Relaxed crystal structures

Zn2TeS (P-4m2), relaxed in HSE06:
{"group": "P-4m2", "cell": {"a": 4.101, "c": 5.766}, "sites": [["Zn", "2g", 0, 0.5, 0.2809], ["Te", "1a", 0, 0, 0], ["S", "1c", 0.5, 0.5, 0.5]]}

Be2SeS (P-4m2), relaxed in HSE06:
{"group": "P-4m2", "cell": {"a": 3.536, "c": 4.998}, "sites": [["Be", "2g", 0, 0.5, 0.2636], ["Se", "1a", 0, 0, 0], ["S", "1c", 0.5, 0.5, 0.5]]}

Cd2SeS (P-4m2), relaxed in HSE06:
{"group": "P-4m2", "cell": {"a": 4.255, "c": 6.009}, "sites": [["Cd", "2g", 0, 0.5, 0.262], ["Se", "1a", 0, 0, 0], ["S", "1c", 0.5, 0.5, 0.5]]}
